Relaxed structures from a DFT study of Mo(CH2CHCH2)Cp(CO) adsorbed on Mo(111)

They can include metastable forms and reference structures, such as a clean host or a free molecule. Learned potentials proposed many of the starting structures, and made any amorphous part.

A slab (C9H10Mo109O), relaxed in rev-vdW-DF2 with the first 54 atoms held:
129
Lattice="13.3588 0 0 -6.6794 11.5691 0 0 0 27.5" pbc="T T F"
Mo 0 2.571 6
Mo 4.453 2.571 6
Mo 8.906 2.571 6
Mo -2.226 6.427 6
Mo 2.227 6.427 6
Mo 6.679 6.427 6
Mo -4.453 10.284 6
Mo 0 10.284 6
Mo 4.453 10.284 6
Mo 2.227 1.286 6.909
Mo 6.679 1.286 6.909
Mo 11.132 1.286 6.909
Mo 0 5.142 6.909
Mo 4.453 5.142 6.909
Mo 8.906 5.142 6.909
Mo -2.226 8.998 6.909
Mo 2.226 8.998 6.909
Mo 6.679 8.998 6.909
Mo 0 0 7.818
Mo 4.453 0 7.818
Mo 8.906 0 7.818
Mo -2.227 3.856 7.818
Mo 2.226 3.856 7.818
Mo 6.679 3.856 7.818
Mo -4.453 7.713 7.818
Mo 0 7.713 7.818
Mo 4.453 7.713 7.818
Mo 0 2.571 8.727
Mo 4.453 2.571 8.727
Mo 8.906 2.571 8.727
Mo -2.226 6.427 8.727
Mo 2.227 6.427 8.727
Mo 6.679 6.427 8.727
Mo -4.453 10.284 8.727
Mo 0 10.284 8.727
Mo 4.453 10.284 8.727
Mo 2.227 1.286 9.636
Mo 6.679 1.286 9.636
Mo 11.132 1.286 9.636
Mo 0 5.142 9.636
Mo 4.453 5.142 9.636
Mo 8.906 5.142 9.636
Mo -2.226 8.998 9.636
Mo 2.226 8.998 9.636
Mo 6.679 8.998 9.636
Mo 0 0 10.545
Mo 4.453 0 10.545
Mo 8.906 0 10.545
Mo -2.227 3.856 10.545
Mo 2.226 3.856 10.545
Mo 6.679 3.856 10.545
Mo -4.453 7.713 10.545
Mo 0 7.713 10.545
Mo 4.453 7.713 10.545
Mo 0.002 2.564 11.469
Mo 4.451 2.563 11.47
Mo 8.901 2.573 11.467
Mo -2.224 6.438 11.471
Mo 2.229 6.433 11.453
Mo 6.68 6.432 11.467
Mo -4.454 10.284 11.454
Mo -0.014 10.281 11.47
Mo 4.458 10.283 11.466
Mo 2.234 1.288 12.378
Mo 6.677 1.286 12.39
Mo 11.129 1.293 12.383
Mo 0.01 5.141 12.382
Mo 4.452 5.138 12.386
Mo 8.91 5.135 12.387
Mo -2.238 9.007 12.377
Mo 2.229 8.993 12.382
Mo 6.685 9 12.362
Mo 0.015 0.012 13.312
Mo 2.234 3.833 13.256
Mo -2.214 3.865 13.292
Mo 6.663 3.859 13.297
Mo -4.441 7.723 13.313
Mo -0.021 7.726 13.296
Mo 4.469 7.716 13.293
Mo -2.249 11.557 13.322
Mo 2.217 11.559 13.289
Mo 0.021 2.581 14.243
Mo 4.434 2.554 14.246
Mo 2.255 6.414 14.223
Mo 6.71 6.425 14.231
Mo -4.455 10.306 14.155
Mo -0.015 10.29 14.218
Mo 4.454 10.298 14.228
Mo 8.899 2.561 14.274
Mo -2.234 6.439 14.257
Mo 6.683 1.284 15.018
Mo 11.119 1.299 15.01
Mo 8.909 5.131 15.024
Mo 0.038 5.156 15.014
Mo 4.443 5.153 15.028
Mo 2.231 8.978 15.012
Mo 6.676 8.999 15.047
Mo 2.198 1.327 15.221
Mo -2.225 8.981 15.169
Mo -2.216 3.864 15.728
Mo 6.664 3.86 15.738
Mo 2.242 11.559 15.733
Mo 13.256 0.049 15.821
Mo 8.91 7.608 15.836
Mo 0.089 7.665 15.788
Mo 4.463 7.716 15.785
Mo 4.547 0.031 15.906
Mo 2.208 3.961 15.887
Mo -4.58 10.242 16.759
C 7.145 9.241 17.224
O 6.062 8.611 17.344
C -1.44 8.813 17.26
C 1.494 0.928 17.414
C 2.338 2.147 17.535
C -2.875 8.591 17.636
H 0.437 1.172 17.703
H -0.752 8.018 17.692
C -1.162 10.202 17.679
H -0.163 10.635 17.696
H 3.392 1.949 17.767
H -3.193 7.557 17.872
C 1.841 3.431 17.968
H 1.854 0.162 18.173
H 0.778 3.517 18.216
C -2.275 10.71 18.379
C -3.308 9.702 18.494
H 2.51 4.04 18.587
H 4.404 0.082 18.933
H -3.931 9.572 19.38

A slab (C9H10Mo109O), relaxed in rev-vdW-DF2 with the first 54 atoms held:
129
Lattice="13.3588 0 0 -6.6794 11.5691 0 0 0 27.5" pbc="T T F"
Mo 0 2.571 6
Mo 4.453 2.571 6
Mo 8.906 2.571 6
Mo -2.226 6.427 6
Mo 2.227 6.427 6
Mo 6.679 6.427 6
Mo -4.453 10.284 6
Mo 0 10.284 6
Mo 4.453 10.284 6
Mo 2.227 1.286 6.909
Mo 6.679 1.286 6.909
Mo 11.132 1.286 6.909
Mo 0 5.142 6.909
Mo 4.453 5.142 6.909
Mo 8.906 5.142 6.909
Mo -2.226 8.998 6.909
Mo 2.226 8.998 6.909
Mo 6.679 8.998 6.909
Mo 0 0 7.818
Mo 4.453 0 7.818
Mo 8.906 0 7.818
Mo -2.227 3.856 7.818
Mo 2.226 3.856 7.818
Mo 6.679 3.856 7.818
Mo -4.453 7.713 7.818
Mo 0 7.713 7.818
Mo 4.453 7.713 7.818
Mo 0 2.571 8.727
Mo 4.453 2.571 8.727
Mo 8.906 2.571 8.727
Mo -2.226 6.427 8.727
Mo 2.227 6.427 8.727
Mo 6.679 6.427 8.727
Mo -4.453 10.284 8.727
Mo 0 10.284 8.727
Mo 4.453 10.284 8.727
Mo 2.227 1.286 9.636
Mo 6.679 1.286 9.636
Mo 11.132 1.286 9.636
Mo 0 5.142 9.636
Mo 4.453 5.142 9.636
Mo 8.906 5.142 9.636
Mo -2.226 8.998 9.636
Mo 2.226 8.998 9.636
Mo 6.679 8.998 9.636
Mo 0 0 10.545
Mo 4.453 0 10.545
Mo 8.906 0 10.545
Mo -2.227 3.856 10.545
Mo 2.226 3.856 10.545
Mo 6.679 3.856 10.545
Mo -4.453 7.713 10.545
Mo 0 7.713 10.545
Mo 4.453 7.713 10.545
Mo 0.005 2.563 11.466
Mo 4.444 2.569 11.463
Mo 8.903 2.572 11.464
Mo -2.226 6.436 11.464
Mo 2.232 6.432 11.461
Mo 6.682 6.436 11.464
Mo -4.459 10.275 11.463
Mo -0.004 10.277 11.474
Mo 4.454 10.281 11.476
Mo 2.228 1.275 12.406
Mo 6.675 1.281 12.394
Mo 11.122 1.291 12.401
Mo 0.007 5.145 12.378
Mo 4.455 5.149 12.382
Mo 8.905 5.14 12.373
Mo -2.228 8.999 12.38
Mo 2.234 8.998 12.401
Mo 6.684 9.012 12.364
Mo 2.234 3.847 13.286
Mo 6.663 3.849 13.294
Mo -2.218 3.851 13.279
Mo -4.461 7.731 13.31
Mo 0.002 7.722 13.298
Mo 4.482 7.733 13.311
Mo -2.225 11.556 13.286
Mo 2.216 11.565 13.303
Mo 6.67 11.551 13.308
Mo -0.001 2.546 14.223
Mo -2.221 6.429 14.223
Mo 6.704 6.425 14.205
Mo -4.474 10.298 14.204
Mo 4.466 10.326 14.246
Mo 4.451 2.538 14.255
Mo 8.89 2.585 14.258
Mo 2.237 6.444 14.25
Mo -0.034 10.29 14.265
Mo 6.672 1.293 15.038
Mo 11.11 1.305 15.025
Mo 0.014 5.135 14.996
Mo 8.894 5.116 15.003
Mo 4.462 5.167 15.004
Mo 2.249 8.991 15.03
Mo 2.226 1.289 15.065
Mo -2.2 8.974 15.118
Mo 6.659 9.024 15.089
Mo -2.222 3.923 15.717
Mo 2.243 3.897 15.73
Mo 6.648 3.871 15.745
Mo 2.183 11.551 15.735
Mo 0.089 7.668 15.764
Mo 4.495 7.674 15.817
Mo 4.424 0.104 15.865
Mo 8.961 7.552 15.899
Mo -0.039 0.178 16.063
Mo -4.482 10.046 16.818
C 7.443 8.421 16.996
H -1.705 8.612 17.086
O 6.143 8.27 17.157
C -2.811 8.561 17.459
H -0.624 2.816 17.728
H -1.53 10.918 17.699
H 10.795 0.929 17.843
H -2.986 7.531 17.837
C 11.868 0.74 17.891
C -0.476 1.745 17.87
C -2.624 10.944 18.031
C 0.776 1.127 18.093
C 5.808 11.052 18.122
H 1.736 1.629 18.191
H 5.314 10.091 18.216
C -6.132 11.28 18.239
C -3.083 9.621 18.424
H -5.444 10.555 18.719
H 3.922 0.178 18.767
H -3.427 9.386 19.436

A slab (C9H10Mo109O), relaxed in rev-vdW-DF2 with the first 54 atoms held:
129
Lattice="13.3588 0 0 -6.6794 11.5691 0 0 0 27.5" pbc="T T F"
Mo 0 2.571 6
Mo 4.453 2.571 6
Mo 8.906 2.571 6
Mo -2.226 6.427 6
Mo 2.227 6.427 6
Mo 6.679 6.427 6
Mo -4.453 10.284 6
Mo 0 10.284 6
Mo 4.453 10.284 6
Mo 2.227 1.286 6.909
Mo 6.679 1.286 6.909
Mo 11.132 1.286 6.909
Mo 0 5.142 6.909
Mo 4.453 5.142 6.909
Mo 8.906 5.142 6.909
Mo -2.226 8.998 6.909
Mo 2.226 8.998 6.909
Mo 6.679 8.998 6.909
Mo 0 0 7.818
Mo 4.453 0 7.818
Mo 8.906 0 7.818
Mo -2.227 3.856 7.818
Mo 2.226 3.856 7.818
Mo 6.679 3.856 7.818
Mo -4.453 7.713 7.818
Mo 0 7.713 7.818
Mo 4.453 7.713 7.818
Mo 0 2.571 8.727
Mo 4.453 2.571 8.727
Mo 8.906 2.571 8.727
Mo -2.226 6.427 8.727
Mo 2.227 6.427 8.727
Mo 6.679 6.427 8.727
Mo -4.453 10.284 8.727
Mo 0 10.284 8.727
Mo 4.453 10.284 8.727
Mo 2.227 1.286 9.636
Mo 6.679 1.286 9.636
Mo 11.132 1.286 9.636
Mo 0 5.142 9.636
Mo 4.453 5.142 9.636
Mo 8.906 5.142 9.636
Mo -2.226 8.998 9.636
Mo 2.226 8.998 9.636
Mo 6.679 8.998 9.636
Mo 0 0 10.545
Mo 4.453 0 10.545
Mo 8.906 0 10.545
Mo -2.227 3.856 10.545
Mo 2.226 3.856 10.545
Mo 6.679 3.856 10.545
Mo -4.453 7.713 10.545
Mo 0 7.713 10.545
Mo 4.453 7.713 10.545
Mo -0.001 2.567 11.46
Mo 4.46 2.573 11.459
Mo 8.898 2.562 11.468
Mo -2.224 6.435 11.468
Mo 2.226 6.428 11.47
Mo 6.674 6.424 11.464
Mo -4.45 10.294 11.468
Mo -0.002 10.292 11.478
Mo 4.451 10.282 11.458
Mo 2.242 1.292 12.354
Mo 6.666 1.286 12.395
Mo 11.127 1.271 12.376
Mo -0.005 5.146 12.388
Mo 4.448 5.138 12.374
Mo 8.912 5.146 12.377
Mo -2.222 9.005 12.402
Mo 2.226 8.997 12.4
Mo 6.677 8.997 12.381
Mo 0.026 0.01 13.298
Mo 4.472 0.034 13.326
Mo 8.883 0 13.3
Mo 2.227 3.843 13.289
Mo 6.681 3.842 13.296
Mo 11.13 3.849 13.286
Mo -4.448 7.724 13.292
Mo 0.003 7.728 13.308
Mo 4.451 7.697 13.294
Mo -0.013 2.577 14.185
Mo 4.461 2.584 14.186
Mo 8.89 2.574 14.225
Mo 2.203 6.392 14.248
Mo 6.677 6.415 14.218
Mo -4.435 10.283 14.207
Mo 4.463 10.251 14.233
Mo -2.214 6.425 14.272
Mo -0.031 10.309 14.278
Mo 11.129 1.261 15.004
Mo -0.013 5.122 15.025
Mo 4.428 5.132 15.048
Mo 8.937 5.163 15.004
Mo -2.243 9.021 15.042
Mo 2.253 8.979 15.024
Mo 6.669 8.992 15.013
Mo 2.24 1.294 15.105
Mo 6.721 1.29 15.221
Mo 11.13 3.834 15.734
Mo 0 7.719 15.741
Mo 8.886 7.718 15.741
Mo 6.795 3.986 15.822
Mo 4.468 7.681 15.805
Mo 2.277 11.531 15.781
Mo 6.598 11.535 15.76
Mo 4.33 0.026 15.917
Mo 2.124 3.756 15.868
Mo 4.642 2.847 17.023
C 1.578 1.786 17.236
C 4.756 4.793 17.242
C 2.4 0.522 17.271
C 7.644 1.008 17.327
H 7.781 3.165 17.392
O 4.672 6.026 17.444
H 0.498 1.705 17.477
H -4.815 11.165 17.546
H 8.748 1.137 17.559
C 7.009 2.334 17.563
H 7.231 0.229 17.988
C 3.661 0.864 18.03
C 2.359 2.811 18.005
H 1.869 3.683 18.461
H 4.204 0.075 18.573
C 3.452 2.161 18.694
C 6.136 2.57 18.682
H 6.259 3.505 19.231
H 5.931 1.709 19.328
H 3.761 2.399 19.711

A slab (C9H10Mo109O), relaxed in rev-vdW-DF2 with the first 54 atoms held:
129
Lattice="13.3588 0 0 -6.6794 11.5691 0 0 0 27.5" pbc="T T F"
Mo 0 2.571 6
Mo 4.453 2.571 6
Mo 8.906 2.571 6
Mo -2.226 6.427 6
Mo 2.227 6.427 6
Mo 6.679 6.427 6
Mo -4.453 10.284 6
Mo 0 10.284 6
Mo 4.453 10.284 6
Mo 2.227 1.286 6.909
Mo 6.679 1.286 6.909
Mo 11.132 1.286 6.909
Mo 0 5.142 6.909
Mo 4.453 5.142 6.909
Mo 8.906 5.142 6.909
Mo -2.226 8.998 6.909
Mo 2.226 8.998 6.909
Mo 6.679 8.998 6.909
Mo 0 0 7.818
Mo 4.453 0 7.818
Mo 8.906 0 7.818
Mo -2.227 3.856 7.818
Mo 2.226 3.856 7.818
Mo 6.679 3.856 7.818
Mo -4.453 7.713 7.818
Mo 0 7.713 7.818
Mo 4.453 7.713 7.818
Mo 0 2.571 8.727
Mo 4.453 2.571 8.727
Mo 8.906 2.571 8.727
Mo -2.226 6.427 8.727
Mo 2.227 6.427 8.727
Mo 6.679 6.427 8.727
Mo -4.453 10.284 8.727
Mo 0 10.284 8.727
Mo 4.453 10.284 8.727
Mo 2.227 1.286 9.636
Mo 6.679 1.286 9.636
Mo 11.132 1.286 9.636
Mo 0 5.142 9.636
Mo 4.453 5.142 9.636
Mo 8.906 5.142 9.636
Mo -2.226 8.998 9.636
Mo 2.226 8.998 9.636
Mo 6.679 8.998 9.636
Mo 0 0 10.545
Mo 4.453 0 10.545
Mo 8.906 0 10.545
Mo -2.227 3.856 10.545
Mo 2.226 3.856 10.545
Mo 6.679 3.856 10.545
Mo -4.453 7.713 10.545
Mo 0 7.713 10.545
Mo 4.453 7.713 10.545
Mo 0.009 2.565 11.471
Mo 4.452 2.569 11.457
Mo 8.9 2.563 11.47
Mo -2.224 6.434 11.468
Mo 2.227 6.421 11.466
Mo 6.675 6.428 11.458
Mo -4.452 10.296 11.47
Mo -0.004 10.296 11.474
Mo 4.451 10.284 11.451
Mo 2.242 1.29 12.388
Mo 6.668 1.281 12.386
Mo 11.133 1.279 12.383
Mo 0 5.138 12.394
Mo 4.455 5.138 12.363
Mo 8.915 5.146 12.384
Mo -2.225 9.007 12.396
Mo 2.222 8.999 12.389
Mo 6.675 9.003 12.381
Mo 0.02 0.011 13.303
Mo 4.447 0.035 13.327
Mo 8.88 0.005 13.299
Mo -2.22 3.848 13.294
Mo 2.233 3.83 13.318
Mo 6.682 3.844 13.284
Mo -4.455 7.723 13.292
Mo 0.004 7.725 13.299
Mo 4.448 7.7 13.288
Mo 4.479 2.562 14.162
Mo 8.888 2.58 14.232
Mo 2.213 6.412 14.231
Mo 6.682 6.43 14.213
Mo 4.441 10.249 14.215
Mo -4.446 10.292 14.219
Mo 0.01 2.565 14.254
Mo -2.217 6.436 14.269
Mo -0.028 10.31 14.269
Mo 11.12 1.257 15.01
Mo 0.002 5.137 15.027
Mo 4.449 5.144 15.028
Mo 8.933 5.162 15.01
Mo -2.243 9.001 15.023
Mo 2.243 8.988 15.018
Mo 6.657 9.005 15.02
Mo 2.203 1.291 15.198
Mo 6.728 1.287 15.206
Mo -2.208 3.846 15.732
Mo 0.009 7.721 15.737
Mo 8.888 7.708 15.738
Mo 2.197 3.881 15.835
Mo 6.743 3.973 15.793
Mo 4.444 7.694 15.794
Mo 2.263 11.546 15.793
Mo 6.545 11.515 15.797
Mo -2.256 11.523 15.922
Mo 4.541 2.671 16.929
C 1.584 0.731 17.249
C 4.381 4.631 17.195
C 7.583 1.033 17.343
H 7.69 3.185 17.387
O 4.392 5.875 17.385
C 6.911 2.353 17.543
C -3.928 11.43 17.519
H 8.674 1.177 17.604
C 2.04 2.092 17.648
H 0.594 0.429 17.716
H -4.056 10.356 17.666
H 1.276 2.864 17.855
H 7.161 0.251 17.993
C 3.765 0.643 18.214
C 3.226 1.974 18.498
C 6 2.623 18.633
H 4.52 0.171 18.846
H 6.094 3.597 19.117
H 5.817 1.807 19.341
H 3.336 2.492 19.451
